Relaxed structures: In0.125Ga0.875As/In0.5625Ga0.4375As0.625P0.375 on GaAs(001)

Each layer is strained to the substrate's lattice, and an alloy is one quasirandom cell.

A superlattice of the two layers (As39Ga29In19P9), relaxed in r2SCAN:
96
Lattice="7.9917 0 0 0 7.9917 0 0 0 35.205" pbc="T T T"
In 0.03 0.043 0.731
Ga 3.965 0.001 0.737
Ga 0.035 3.963 0.739
Ga 3.979 4 0.765
As 6.009 4.059 2.109
As 2 3.99 2.215
As 5.902 7.921 2.177
As 2.087 0.01 2.286
Ga 5.987 5.976 3.612
Ga 2.02 2.015 3.669
In 5.98 2.012 3.667
Ga 2.006 5.981 3.65
As 7.984 5.994 5.05
As 0.093 1.997 5.147
As 4.005 5.978 5.058
As 3.908 2.004 5.174
Ga 0.012 4.015 6.507
Ga 3.983 4.017 6.502
Ga 0.012 7.972 6.507
Ga 3.982 7.963 6.505
As 2.013 4.013 7.908
As 5.976 3.998 7.889
As 1.999 7.975 7.926
As 5.99 7.989 7.907
Ga 2.014 2.01 9.308
Ga 5.97 2.009 9.311
Ga 2.011 5.984 9.31
Ga 5.966 5.983 9.309
As 0.005 5.909 10.645
As 7.99 2.086 10.671
As 3.974 6.003 10.745
As 3.991 1.987 10.769
Ga 0.016 4.017 12.144
Ga 3.978 4.011 12.155
In 0.017 7.978 12.162
Ga 3.969 7.973 12.201
As 5.997 4.088 13.514
As 1.994 4 13.598
As 5.914 7.886 13.635
As 2.064 0.002 13.726
Ga 1.994 2.038 15.073
In 5.998 2.027 15.057
Ga 1.999 5.96 15.077
Ga 5.989 5.95 15.08
As 3.905 2.008 16.523
As 0.003 5.908 16.507
As 3.991 5.978 16.472
As 0.087 2.073 16.574
Ga 7.99 3.997 18.04
In 4.004 3.998 18.114
In 0.002 7.973 18.093
In 3.986 7.988 18.115
P 6.117 3.987 19.459
As 1.884 3.938 19.584
P 5.998 7.99 19.616
As 1.984 0.084 19.754
In 6.048 2.048 21.078
Ga 1.937 2.071 21.142
In 6.025 5.934 21.056
In 1.982 5.946 21.195
P 0.09 2.104 22.585
As 3.905 2.103 22.573
As 4.041 5.89 22.726
As 7.956 5.901 22.762
In 0.032 0.102 24.105
Ga 0.027 3.899 24.108
In 3.96 0.043 24.166
Ga 3.973 3.948 24.154
As 6.011 3.862 25.492
As 1.981 3.97 25.595
As 6.023 0.121 25.697
As 1.959 0.005 25.806
Ga 1.982 2.049 27.121
Ga 6.015 2.056 27.109
Ga 1.928 5.928 27.089
In 6.066 5.929 27.059
P 4.008 2.029 28.355
P 7.985 2.11 28.455
As 3.902 5.989 28.478
P 0.1 5.873 28.575
In 0.004 0.035 29.925
Ga 0.001 3.948 29.945
In 3.995 0.103 29.972
In 4.012 3.918 29.988
P 6.107 3.973 31.355
P 6.009 0.023 31.461
As 1.907 3.853 31.473
As 1.981 0.156 31.592
In 2.007 5.963 32.941
In 5.996 5.959 32.901
In 6.047 2.035 32.973
Ga 1.946 2.051 33.1
As 3.935 2.02 34.53
P 0.069 2.105 34.499
As 0.003 5.899 34.517
As 3.999 5.981 34.565
